Relaxed structures: HfSSe on GaS

In the stack, the two sheets are strained by up to about 3% to share a cell.

The stack (Ga14Hf7S21Se7), relaxed in r2SCAN+rVV10:
49
Lattice="9.61 0 0 -4.805 8.3225 0 0 0 25.0253" pbc="T T F"
S 4.117 0.793 7.023
S 0.687 1.982 7.026
S 6.864 3.169 7.023
S 3.433 4.361 7.024
S -0.001 5.548 7.029
S -3.431 6.737 7.026
S 2.745 7.926 7.025
Ga 0 -0.001 8.077
Ga 6.175 1.187 8.076
Ga 2.746 2.381 8.075
Ga -0.691 3.566 8.076
Ga 5.495 4.754 8.076
Ga 2.06 5.942 8.076
Ga -1.371 7.137 8.076
Ga 6.174 1.187 10.519
Ga 2.749 2.381 10.518
Ga -0.692 3.562 10.515
Ga 5.497 4.755 10.52
Ga 2.062 5.945 10.515
Ga -1.376 7.141 10.517
Ga 4.805 8.32 10.523
S -0.004 5.546 11.549
S 4.116 0.793 11.576
S 0.693 1.983 11.565
S 6.866 3.163 11.573
S 3.435 4.367 11.567
S -3.432 6.734 11.576
S 2.741 7.928 11.572
Se 5.805 0.964 15.005
Se -0.383 2.153 15.011
Se 3.053 3.334 15.012
Se 6.487 4.533 15.007
Se 0.315 5.72 15.024
Se 3.745 6.902 15.006
Se -2.434 8.1 15.003
Hf 0.31 0.17 16.634
Hf 3.743 1.358 16.64
Hf 7.173 2.549 16.641
Hf 0.997 3.735 16.642
Hf 4.428 4.925 16.639
Hf -1.751 6.116 16.639
Hf 1.685 7.306 16.641
S 7.861 0.566 18.053
S 1.682 1.752 18.052
S 5.117 2.945 18.052
S -1.065 4.134 18.053
S 2.372 5.321 18.053
S 5.801 6.513 18.052
S -0.377 7.703 18.052
